Relaxed structures from a DFT study of one Ta atom on free-standing monolayer h-BN with a four-atom hole (one N and its three neighbours) whose 6 rim atoms each carry one H

They can include metastable forms and reference structures, such as a clean host or a free molecule. Learned potentials proposed many of the starting structures, and made any amorphous part.

A slab (B33H6N35Ta, net moment 5 μB), relaxed in r2SCAN+rVV10:
75
Lattice="14.9964 0 0 -7.4982 12.9873 0 0 0 14" pbc="T T F"
H 1.187 1.815 5.636
H 1.945 0.2 5.882
H 13.677 1.311 6.607
N 1.189 2.258 6.562
N -4.932 12.903 6.63
H 7.962 11.216 6.656
B 3.805 0.71 6.84
N -1.31 2.292 6.836
N 3.735 2.147 6.908
B -0.059 2.967 6.887
N -6.176 10.728 6.857
B -4.964 11.466 6.916
B 2.452 2.906 7.11
B 4.983 2.882 7.144
N -2.478 12.971 7.096
B 6.254 0.718 7.242
N 6.236 2.161 7.236
N -0.018 4.354 7.245
N 2.486 4.367 7.182
N -3.737 10.802 7.231
B -2.49 11.533 7.237
B 12.462 2.906 7.266
N 4.98 4.322 7.268
B 1.245 5.072 7.274
B 3.729 5.061 7.275
B 8.74 9.354 7.27
B 7.484 2.885 7.37
N 7.481 4.327 7.404
N 12.478 4.34 7.42
B 6.228 5.047 7.382
B -1.267 5.062 7.397
N 1.235 6.506 7.405
N 3.737 6.502 7.389
B 2.487 7.22 7.442
N 9.991 8.648 7.416
B -3.753 9.364 7.387
N -1.255 10.819 7.396
B -0.007 11.544 7.435
N -0.005 12.986 7.385
B 8.739 0.721 7.472
N 8.735 2.164 7.458
N 11.246 2.158 7.504
B 9.989 2.881 7.488
N 9.982 4.327 7.481
B 8.73 5.048 7.463
B 11.23 5.053 7.503
N -1.263 6.498 7.496
N 6.233 6.492 7.463
N 8.731 6.494 7.482
N 11.233 6.493 7.544
B -2.512 7.213 7.523
B -0.012 7.219 7.476
B 4.984 7.218 7.473
B 7.481 7.221 7.49
B 9.984 7.21 7.502
N -2.508 8.654 7.488
N -0.013 8.66 7.509
N 2.483 8.658 7.531
N 7.485 8.673 7.506
B -1.259 9.377 7.472
B 1.237 9.38 7.526
N 1.234 10.823 7.529
N 9.98 0 7.594
N 4.982 8.655 7.594
B 3.73 9.375 7.616
B 2.479 11.543 7.616
B 11.229 0.721 7.715
B 6.23 9.375 7.717
N 3.716 10.812 7.706
N 6.16 10.77 8.049
B 4.945 11.522 7.958
N 4.903 12.951 8.044
H 13.244 0.449 8.317
H 6.999 11.258 8.327
Ta 1.764 1.142 8.364

A slab (B33H6N35Ta, net moment 1 μB), relaxed in r2SCAN+rVV10:
75
Lattice="14.9964 0 0 -7.4982 12.9873 0 0 0 14" pbc="T T F"
H 2.171 0.137 5.635
H 1.151 1.607 5.88
N 1.215 2.282 6.632
H 7.98 11.203 6.601
N -4.941 12.904 6.56
H 13.698 1.306 6.652
B 2.522 2.957 6.846
N -6.162 10.721 6.83
N 3.733 2.176 6.91
N -1.291 2.293 6.858
B -0.045 2.972 6.921
B -4.952 11.467 6.882
B 3.749 0.685 7.107
B 4.993 2.89 7.147
N 2.502 4.371 7.107
N 4.995 4.335 7.241
N -0.007 4.365 7.244
N -3.731 10.81 7.242
N -2.468 12.972 7.18
B 6.254 0.715 7.273
N 6.239 2.167 7.267
B 12.476 2.909 7.274
B 1.25 5.08 7.25
B 3.754 5.072 7.251
B 8.754 9.354 7.262
B -2.477 11.545 7.272
N 7.506 0.001 7.386
B 7.49 2.886 7.381
N -2.506 4.345 7.424
N 7.493 4.331 7.405
B -1.259 5.07 7.399
B 6.246 5.055 7.373
N 1.25 6.506 7.409
N 3.751 6.505 7.395
B 2.501 7.225 7.446
N -4.993 8.652 7.418
B -3.742 9.374 7.396
N -1.24 10.819 7.404
B 0.004 11.547 7.44
B 8.749 0.722 7.471
N 8.745 2.168 7.462
N 11.259 2.162 7.506
B 9.999 2.884 7.491
N 9.995 4.33 7.485
B 8.743 5.052 7.465
B 11.241 5.057 7.508
N -3.751 6.497 7.549
N -1.252 6.504 7.499
N 6.247 6.498 7.462
N 8.744 6.497 7.482
B -2.502 7.221 7.529
B -0.001 7.224 7.482
B 5 7.224 7.478
B 7.496 7.225 7.489
B 9.997 7.214 7.505
N -2.497 8.66 7.498
N 0.001 8.661 7.515
N 2.497 8.66 7.536
N 7.498 8.676 7.502
B -1.246 9.383 7.478
B 1.249 9.384 7.531
N 1.248 10.824 7.531
N 9.993 0.003 7.592
N 4.996 8.659 7.597
B 3.744 9.379 7.619
B 2.492 11.546 7.615
B 11.24 0.724 7.715
B 6.245 9.38 7.714
N 3.73 10.815 7.706
N 6.175 10.774 8.042
B 4.959 11.525 7.956
N 4.915 12.953 8.046
H 13.256 0.45 8.324
H 7.018 11.261 8.312
Ta 1.879 0.972 8.365

A slab (B33H6N35Ta, net moment 1 μB), relaxed in r2SCAN+rVV10:
75
Lattice="14.9964 0 0 -7.4982 12.9873 0 0 0 14" pbc="T T F"
H 1.302 1.423 5.49
N 1.282 2.358 5.861
B 0.022 2.947 6.201
H 13.764 1.253 6.29
B 2.527 2.938 6.307
N -1.219 2.258 6.408
N 3.747 2.177 6.493
N 0.012 4.354 6.621
N 2.519 4.359 6.581
N 5.004 0.004 6.685
B 3.755 0.731 6.653
B 6.253 0.724 6.729
N 6.251 2.169 6.747
B 5.003 2.892 6.661
B 1.281 5.08 6.667
B 3.768 5.064 6.749
N 5.012 4.336 6.753
B -1.26 5.085 6.75
N -1.247 6.514 6.795
N 1.257 6.506 6.786
B 0.005 7.228 6.803
N 0 8.662 6.839
B -1.251 9.383 6.84
N -1.247 10.823 6.804
H 7.939 11.285 6.795
B -2.492 11.547 6.78
B 0 11.544 6.835
N -4.945 12.959 6.821
N -0.001 12.986 6.807
B 8.744 0.715 6.928
N 8.751 2.159 6.936
B 7.505 2.884 6.869
N -2.47 4.332 6.938
N 7.508 4.328 6.933
B 6.26 5.052 6.914
N 3.757 6.498 6.893
B -2.499 7.223 6.903
B 2.509 7.221 6.88
N -2.498 8.659 6.889
B -3.747 9.377 6.932
B 1.249 9.38 6.906
N -6.191 10.795 6.934
N -3.73 10.814 6.853
N 1.242 10.817 6.922
B -4.973 11.532 6.87
H 1.701 0.47 7.014
B 10.016 2.862 7.003
N 10.015 4.319 7.02
B 8.76 5.045 7.016
B 11.257 5.048 7.012
N -3.74 6.49 7.002
B 5.002 7.212 7.043
N 2.496 8.655 6.964
N 11.247 2.123 7.072
B 12.529 2.836 7.063
N 6.254 6.492 7.055
N 8.753 6.492 7.085
B 7.501 7.219 7.148
B 10.003 7.212 7.063
N -4.994 8.654 7.056
B 3.736 9.368 7.144
B 8.747 9.375 7.107
B 2.48 11.533 7.084
N 2.476 12.971 7.085
N 4.986 8.643 7.203
N 3.713 10.802 7.249
B 11.209 0.703 7.291
N 7.492 8.666 7.287
B 6.219 9.351 7.464
B 4.912 11.502 7.638
N 4.865 12.931 7.705
N 6.098 10.726 7.872
H 13.151 0.456 8.082
H 6.9 11.18 8.279
Ta -0.829 3.276 8.51

A slab (B33H6N35Ta, net moment 1 μB), relaxed in r2SCAN+rVV10:
75
Lattice="14.9964 0 0 -7.4982 12.9873 0 0 0 14" pbc="T T F"
H 1.214 1.416 5.198
N 1.211 2.324 5.632
H 13.666 1.285 5.679
N -1.305 2.265 5.911
B -0.05 2.959 5.898
B 2.47 2.93 5.996
N 3.702 2.18 6.161
N -0.04 4.361 6.223
N 2.466 4.353 6.228
B 4.96 2.894 6.308
B 12.458 2.891 6.308
B 1.213 5.071 6.288
N 4.971 0 6.42
B 6.222 0.724 6.423
B 3.731 0.758 6.432
N 6.21 2.168 6.402
N 4.964 4.335 6.379
N 12.459 4.332 6.428
B -1.29 5.06 6.384
B 3.714 5.06 6.382
N 1.211 6.502 6.438
H 7.893 11.274 6.389
N 7.465 -0.001 6.482
B 8.714 0.718 6.549
N 8.717 2.161 6.541
B 7.464 2.885 6.49
N 7.462 4.327 6.533
B 11.212 5.046 6.548
B 6.212 5.051 6.524
N -1.289 6.495 6.493
N 3.71 6.494 6.519
B -0.04 7.217 6.49
B 2.459 7.215 6.526
N -0.041 8.657 6.538
B -1.288 9.376 6.543
N -3.767 10.803 6.546
N -1.282 10.819 6.516
N 8.759 10.781 6.524
B -2.525 11.539 6.511
B -0.036 11.543 6.523
N 11.235 2.147 6.558
B 9.975 2.875 6.552
N 9.964 4.321 6.555
B 8.712 5.046 6.59
N 11.21 6.487 6.613
B -2.537 7.209 6.568
N -2.535 8.65 6.573
N 2.453 8.652 6.621
B -3.784 9.363 6.599
B 1.207 9.377 6.583
N 1.207 10.819 6.59
B -5.02 11.507 6.593
N -4.986 12.959 6.638
H 1.638 0.476 6.671
N 6.208 6.489 6.659
N 8.706 6.49 6.672
B 4.955 7.209 6.658
B 7.455 7.214 6.743
B 9.96 7.206 6.673
N 9.96 8.647 6.686
B 8.703 9.363 6.709
B 2.449 11.538 6.704
N 2.457 12.982 6.67
B 11.202 0.715 6.804
N 4.943 8.641 6.816
B 3.694 9.365 6.772
N 7.447 8.66 6.881
N 3.679 10.804 6.854
B 6.178 9.35 7.059
B 4.888 11.509 7.195
N 4.86 12.943 7.2
N 6.068 10.733 7.448
H 13.188 0.462 7.467
H 6.868 11.183 7.862
Ta -4.249 12.883 8.802

A slab (B33H6N35Ta, net moment 1 μB), relaxed in r2SCAN+rVV10:
75
Lattice="14.9964 0 0 -7.4982 12.9873 0 0 0 14" pbc="T T F"
H 13.504 1.787 5.269
H 1.251 1.348 5.76
N 1.262 2.311 6.067
N 13.709 2.205 6.234
Ta 6.162 12.872 6.207
B 0.004 2.937 6.303
B 2.523 2.908 6.444
N 3.755 2.158 6.628
B 5.01 2.879 6.745
B 12.494 2.889 6.739
N 0.008 4.332 6.662
N 2.52 4.337 6.663
B 1.267 5.048 6.723
B 3.776 0.716 6.827
B 6.275 0.714 6.816
N 6.267 2.16 6.815
N 5.018 4.326 6.812
B -1.236 5.045 6.821
B 3.769 5.048 6.811
N -2.467 12.978 6.827
B 8.774 0.709 6.934
B 7.518 2.879 6.905
N -2.485 4.32 6.88
B 6.265 5.047 6.946
N -1.232 6.478 6.927
N 1.265 6.482 6.863
N 3.766 6.487 6.945
B 0.017 7.202 6.913
B 2.513 7.202 6.944
N -1.218 10.808 6.917
H 8.053 11.365 6.909
B -2.459 11.534 6.931
B 0.02 11.535 6.908
N 0.026 12.978 6.862
N 11.291 2.149 7.023
N 8.772 2.156 6.952
B 10.024 2.872 7
N 7.515 4.324 6.962
N 10.016 4.318 7.015
B 8.763 5.046 7.034
B 11.263 5.041 7.011
B -2.479 7.198 7.018
N -2.471 8.636 7.028
N 0.017 8.641 6.95
N 2.506 8.639 7.04
B -1.228 9.366 6.963
B 1.26 9.365 6.994
N -3.682 10.795 7.05
N 1.257 10.807 6.993
N -3.729 6.479 7.076
N 6.263 6.491 7.07
N 8.76 6.491 7.12
B 5.01 7.207 7.076
B 10.018 7.204 7.14
B -3.715 9.359 7.089
B -4.916 11.517 7.098
B 2.485 11.531 7.147
N -4.901 12.941 7.064
N 2.515 12.971 7.063
H 1.708 0.407 7.208
B 11.27 0.698 7.213
B 7.509 7.221 7.165
N -4.971 8.642 7.185
N 4.998 8.646 7.241
B 3.737 9.357 7.224
B 8.777 9.377 7.22
N -6.135 10.792 7.157
N 7.502 8.671 7.3
B 6.235 9.359 7.43
N 3.696 10.789 7.392
N 6.127 10.781 7.797
B 4.874 11.496 7.775
N 4.855 12.965 7.961
H 6.92 11.177 8.283
H 12.836 0.435 8.731

A slab (B33H6N35Ta, net moment 5 μB), relaxed in r2SCAN+rVV10:
75
Lattice="14.9964 0 0 -7.4982 12.9873 0 0 0 14" pbc="T T F"
H -6.029 10.597 5.52
Ta 6.705 11.301 5.744
H 1.198 1.477 5.791
H 13.708 1.327 6.242
N 1.228 2.37 6.256
N 8.783 10.75 6.53
N -1.28 2.291 6.564
B -0.029 2.99 6.566
B 2.484 2.942 6.662
N 3.715 2.174 6.831
N -0.012 4.379 6.948
N 2.491 4.363 6.935
B -4.978 11.52 6.909
N 4.982 0.01 7.047
H 1.63 0.4 7.037
B 3.729 0.731 6.961
B 4.973 2.897 6.986
B 12.489 2.904 6.983
B 1.242 5.086 7.007
B 8.754 9.327 7.038
N -4.975 12.924 7.008
B 6.234 0.734 7.092
N 6.227 2.176 7.081
N -2.505 4.343 7.14
N 4.985 4.341 7.05
B -1.259 5.073 7.11
B 3.74 5.074 7.061
B -3.742 9.368 7.142
N -3.744 10.809 7.055
B -2.503 11.554 7.112
N 7.482 0.014 7.172
B 8.732 0.734 7.238
N 8.736 2.176 7.223
N 11.257 2.167 7.228
B 7.483 2.896 7.163
B 9.998 2.888 7.224
N 7.486 4.337 7.182
N 9.992 4.332 7.222
B 6.236 5.064 7.151
B 8.739 5.052 7.228
B 11.244 5.051 7.235
N -1.255 6.51 7.223
N 1.244 6.518 7.157
N 3.742 6.512 7.171
N 6.242 6.507 7.214
B -0.005 7.232 7.213
B 2.495 7.235 7.199
B 4.991 7.241 7.209
N -4.992 8.644 7.172
N -2.5 8.662 7.225
B -1.253 9.392 7.227
B 6.24 9.441 7.21
N -1.258 10.835 7.196
B -0.009 11.559 7.214
N -3.75 6.493 7.282
N 8.742 6.496 7.263
B -2.502 7.219 7.254
B 7.492 7.226 7.26
B 9.997 7.202 7.261
N -0.007 8.675 7.252
N 2.491 8.676 7.273
N 4.986 8.675 7.255
N 7.512 8.676 7.252
B 1.244 9.396 7.27
B 3.745 9.388 7.32
N 1.238 10.839 7.275
N 9.976 0.016 7.357
N 3.734 10.837 7.428
B 2.485 11.56 7.355
B 11.219 0.743 7.487
B 4.943 11.56 7.747
N 6.204 10.819 7.838
N 4.878 12.982 7.898
H 13.229 0.505 8.07
H 6.932 11.119 8.48

A slab (B33H6N35Ta, net moment 1 μB), relaxed in r2SCAN+rVV10:
75
Lattice="14.9964 0 0 -7.4982 12.9873 0 0 0 14" pbc="T T F"
H 1.317 1.568 5.052
N 1.286 2.338 5.706
H 13.719 1.272 5.957
B 0.029 2.976 6.12
B 2.558 2.937 6.164
N -1.184 2.211 6.328
N 3.772 2.17 6.339
N 0.027 4.375 6.408
N 2.535 4.355 6.407
B 5.028 2.889 6.507
B 1.284 5.082 6.46
N 5.016 0.008 6.624
B 3.755 0.725 6.585
B 6.271 0.723 6.628
N 6.277 2.168 6.613
N 5.031 4.333 6.588
B -1.223 5.064 6.625
B 3.785 5.063 6.578
N 1.275 6.506 6.613
N 7.52 0.001 6.696
B 7.531 2.884 6.725
B 12.538 2.874 6.682
N -2.458 4.316 6.728
N -1.227 6.498 6.718
N 3.776 6.495 6.713
B 0.022 7.222 6.686
B 2.525 7.218 6.707
N 0.016 8.659 6.734
N -1.231 10.826 6.739
H 7.959 11.28 6.658
B 0.017 11.545 6.732
B -2.478 11.551 6.737
N 2.517 0.019 6.828
B 8.772 0.715 6.784
N 8.785 2.161 6.794
B 10.044 2.871 6.844
N 7.53 4.327 6.776
N 10.036 4.318 6.844
B 11.282 5.042 6.835
B 6.279 5.051 6.751
B -2.476 7.216 6.815
N -2.478 8.657 6.819
N 2.512 8.651 6.802
B -1.233 9.383 6.766
B 1.265 9.378 6.772
N -6.168 10.79 6.798
N -3.717 10.824 6.822
N 1.26 10.818 6.786
B -4.963 11.558 6.819
N 11.311 2.142 6.89
B 8.78 5.046 6.854
N -3.718 6.484 6.879
N 6.274 6.489 6.888
N 8.774 6.49 6.933
B 5.021 7.211 6.87
B 10.026 7.209 6.94
B -3.728 9.381 6.867
B 2.504 11.532 6.92
N 2.512 12.978 6.911
B 7.52 7.219 6.992
N -4.972 8.65 6.958
N 5.005 8.64 7.03
B 3.753 9.361 6.972
B 8.768 9.373 6.981
B 11.259 0.697 7.11
N 7.511 8.662 7.135
N 3.729 10.794 7.07
B 6.237 9.352 7.305
Ta 0.875 0.984 7.524
B 4.927 11.487 7.462
N 4.89 12.917 7.524
N 6.111 10.721 7.713
H 13.224 0.376 7.887
H 6.888 11.211 8.136
H -0.005 0.245 8.948

A slab (B33H6N35Ta, net moment 1 μB), relaxed in r2SCAN+rVV10:
75
Lattice="14.9964 0 0 -7.4982 12.9873 0 0 0 14" pbc="T T F"
H 13.499 2.099 4.934
H 1.32 1.341 5.623
N -1.276 2.233 5.929
N 1.293 2.306 5.919
B 0.038 2.957 6.093
B 2.555 2.909 6.321
N 3.778 2.158 6.528
N 0.029 4.34 6.453
N 2.544 4.337 6.519
B 1.291 5.053 6.545
Ta 13.651 0.13 6.577
B 12.486 2.901 6.55
B -1.224 5.053 6.608
B 3.798 0.716 6.723
B 6.305 0.709 6.696
N 6.295 2.156 6.726
B 5.041 2.875 6.656
N -2.472 4.331 6.67
N 5.042 4.322 6.729
B 3.794 5.047 6.696
N -1.22 6.482 6.725
N 1.283 6.482 6.676
B 0.032 7.204 6.714
N 0.028 8.64 6.749
N -1.209 10.807 6.738
B 0.038 11.532 6.727
N -2.448 12.978 6.699
N 0.055 12.974 6.716
B 8.825 0.693 6.794
B 7.553 2.868 6.834
N 3.786 6.483 6.822
B -2.468 7.204 6.845
B 2.532 7.199 6.78
B -1.218 9.367 6.777
B 1.275 9.362 6.797
N 1.271 10.798 6.791
B -2.448 11.533 6.783
N 2.56 12.951 6.85
N 8.808 2.146 6.87
N 11.339 2.147 6.921
B 10.065 2.859 6.932
N 7.54 4.316 6.912
N 10.042 4.315 6.938
B 6.29 5.04 6.886
B 11.278 5.047 6.872
N -3.715 6.485 6.938
N -2.464 8.64 6.858
N 2.521 8.632 6.859
N -3.68 10.8 6.917
B 11.393 0.63 7.023
B 8.786 5.041 6.976
N 6.282 6.485 7.02
B 5.029 7.202 6.995
B 10.032 7.207 7.049
B -3.708 9.363 6.958
H 8.019 11.336 7.003
B -4.914 11.523 7.02
B 2.503 11.525 6.957
N -4.889 12.95 6.974
N 8.778 6.49 7.065
B 7.525 7.22 7.131
N -4.961 8.646 7.096
B 3.747 9.347 7.096
N -6.131 10.797 7.146
H 1.748 0.437 7.205
N 5.01 8.638 7.17
B 8.786 9.377 7.193
N 7.512 8.671 7.296
N 3.694 10.768 7.27
B 6.235 9.357 7.433
B 4.821 11.46 7.805
N 6.09 10.757 7.873
N 4.748 12.903 8.138
H 6.831 11.139 8.445
H 12.475 0.273 9.066

A slab (B33H6N35Ta, net moment 1 μB), relaxed in r2SCAN+rVV10:
75
Lattice="14.9964 0 0 -7.4982 12.9873 0 0 0 14" pbc="T T F"
H 13.524 2.028 4.934
H 1.284 1.496 5.555
N -1.282 2.419 5.858
N 1.247 2.335 6.119
B 0.003 3.08 6.186
B 2.531 2.91 6.559
N 3.762 2.147 6.698
N 0.038 4.404 6.717
B 3.788 0.692 6.803
N 2.54 4.33 6.821
H 8.011 11.258 6.79
B 6.29 0.697 6.942
N 6.284 2.142 6.926
B 5.026 2.862 6.861
B 1.294 5.069 6.892
N -4.9 12.9 6.857
N -2.452 12.962 6.895
H 1.709 0.377 7.008
B 12.667 2.807 6.97
B 7.543 2.859 7.013
N 5.04 4.306 6.972
B 3.792 5.032 6.996
B -1.214 5.057 7.028
N -6.144 10.748 7.019
B -4.921 11.483 6.976
B -2.447 11.518 7.032
B 8.783 0.698 7.117
N 8.8 2.134 7.051
N 11.325 2.094 7.07
B 10.072 2.841 7.057
N -2.421 4.296 7.137
N 7.547 4.3 7.078
N 10.061 4.287 7.117
B 6.296 5.021 7.104
N 1.301 6.489 7.13
N -3.678 10.775 7.074
N -1.199 10.801 7.131
B 0.043 11.523 7.145
N 0.042 12.963 7.051
B 8.808 5.013 7.155
B 11.328 4.999 7.192
N -1.201 6.488 7.194
N 3.794 6.468 7.17
B 0.045 7.203 7.19
B 2.547 7.195 7.21
N -2.448 8.631 7.248
N 0.047 8.644 7.24
B -3.697 9.342 7.205
B -1.205 9.359 7.211
N -3.693 6.453 7.269
N 6.293 6.461 7.262
N 8.795 6.459 7.263
B -2.452 7.189 7.258
B 5.042 7.179 7.296
B 7.545 7.186 7.334
B 10.054 7.173 7.291
N -4.948 8.619 7.289
N 2.543 8.636 7.315
B 8.795 9.342 7.267
B 1.292 9.359 7.277
N 1.292 10.803 7.266
N 2.528 12.964 7.321
B 11.245 0.725 7.442
Ta 14.226 1.102 7.427
B 3.784 9.343 7.447
B 2.527 11.522 7.384
N 5.031 8.617 7.473
N 7.535 8.638 7.462
N 3.771 10.794 7.541
B 6.274 9.322 7.67
B 4.973 11.477 7.9
N 6.165 10.717 8.071
N 4.942 12.978 8.069
H 7.014 11.176 8.366
H 12.43 0.244 9.066

A slab (B33H6N35Ta, net moment 1 μB), relaxed in r2SCAN+rVV10:
75
Lattice="14.9964 0 0 -7.4982 12.9873 0 0 0 14" pbc="T T F"
H 7.278 12.859 5.051
H 1.232 1.406 5.862
H 13.785 1.337 6.104
N 1.268 2.323 6.285
N -1.244 2.282 6.471
B 0.012 2.965 6.536
Ta 7.085 11.725 6.475
B 2.517 2.898 6.694
N 3.751 2.139 6.862
B 12.523 2.876 6.885
N 0.014 4.349 6.93
B 3.763 0.695 7.015
B 5.005 2.853 7.006
N 2.517 4.321 6.971
B 1.267 5.044 7.028
N -2.48 12.956 7.037
B 6.267 0.688 7.055
N 6.264 2.132 7.064
N 11.298 2.109 7.104
B 7.517 2.848 7.142
N -2.486 4.31 7.086
N 5.014 4.297 7.111
B -1.238 5.04 7.079
B 3.763 5.021 7.131
B -2.491 11.513 7.128
N 0.023 12.953 7.116
B 8.772 0.683 7.16
N 8.776 2.125 7.151
B 10.032 2.841 7.15
N 7.515 4.29 7.221
N 10.018 4.287 7.202
B 6.262 5.011 7.247
B 11.264 5.02 7.213
N -1.242 6.474 7.213
N 1.261 6.474 7.199
B 0.008 7.19 7.228
B -1.245 9.351 7.231
N -3.735 10.781 7.173
N -1.239 10.793 7.177
N 8.74 10.784 7.167
B -4.993 11.493 7.175
B 0.01 11.511 7.18
N -4.931 12.921 7.196
H 1.707 0.441 7.336
B 11.277 0.679 7.314
B 8.765 5.011 7.272
N 3.76 6.457 7.288
N 11.256 6.462 7.301
B -2.492 7.187 7.265
B 2.509 7.179 7.293
N -2.494 8.628 7.258
N 0.006 8.631 7.264
B -3.745 9.346 7.259
B 1.254 9.345 7.312
N 1.257 10.789 7.279
N 2.53 12.946 7.267
N 6.26 6.451 7.411
N 8.758 6.455 7.385
B 5.006 7.166 7.422
B 10.006 7.182 7.369
N 2.5 8.618 7.387
N 9.998 8.626 7.372
B 8.747 9.359 7.412
B 2.501 11.502 7.371
B 7.509 7.176 7.492
B 3.738 9.322 7.54
N 4.993 8.602 7.593
N 3.722 10.764 7.591
N 7.505 8.623 7.66
N 4.989 12.896 7.672
B 6.233 9.292 7.834
B 4.934 11.463 7.878
H 13.254 0.461 8.04
N 6.117 10.694 8.289
H 6.796 11.051 8.949

A slab (B33H6N35Ta, net moment 1 μB), relaxed in r2SCAN+rVV10:
75
Lattice="14.9964 0 0 -7.4982 12.9873 0 0 0 14" pbc="T T F"
H 13.5 1.778 5.158
H 1.287 1.314 5.668
N 1.282 2.281 5.956
N 13.725 2.187 6.1
B 0.022 2.916 6.168
B 2.544 2.885 6.331
Ta 6.099 12.878 6.299
N 3.773 2.135 6.525
N 0.024 4.31 6.516
N 2.538 4.314 6.533
B 5.033 2.855 6.638
B 12.498 2.874 6.608
B 1.284 5.027 6.581
B 3.796 0.696 6.731
B 6.299 0.689 6.696
N 6.288 2.136 6.704
N -2.47 4.305 6.744
N 5.037 4.303 6.705
B -1.223 5.026 6.678
B 3.788 5.026 6.69
N 1.28 6.459 6.714
N -2.449 12.956 6.716
N 0.048 12.953 6.723
B 8.811 0.677 6.782
N 8.797 2.128 6.831
B 7.544 2.851 6.797
B 6.285 5.022 6.849
N -1.219 6.458 6.785
N 3.782 6.463 6.82
B 0.03 7.18 6.765
B 2.528 7.178 6.803
N 0.028 8.618 6.801
B -1.217 9.344 6.826
B 1.272 9.341 6.841
N -1.208 10.785 6.779
N 1.269 10.779 6.832
B -2.446 11.512 6.815
B 0.035 11.511 6.758
N 11.32 2.125 6.898
B 10.053 2.84 6.895
N 7.535 4.299 6.868
N 10.035 4.294 6.92
B 8.782 5.021 6.945
B 11.277 5.021 6.898
B -2.467 7.179 6.892
N -2.461 8.617 6.904
N 2.519 8.613 6.892
N -3.674 10.777 6.948
H 8.041 11.329 6.921
N 2.548 12.935 6.859
B 11.36 0.633 6.997
N -3.717 6.46 6.966
N 6.279 6.468 6.98
N 8.774 6.469 7.038
B 5.025 7.183 6.973
B 10.031 7.184 7.048
B -3.705 9.339 6.986
B -4.906 11.501 7.025
B 2.497 11.509 6.986
N -4.884 12.925 6.986
B 7.523 7.199 7.087
N -4.96 8.623 7.098
N 5.009 8.622 7.147
B 3.745 9.331 7.109
N -6.126 10.775 7.114
H 1.741 0.409 7.167
N 7.511 8.653 7.237
B 8.788 9.356 7.16
N 3.694 10.756 7.295
B 6.239 9.339 7.363
N 6.115 10.761 7.762
B 4.837 11.456 7.779
N 4.799 12.916 8.006
H 6.877 11.122 8.32
H 12.663 0.378 8.842
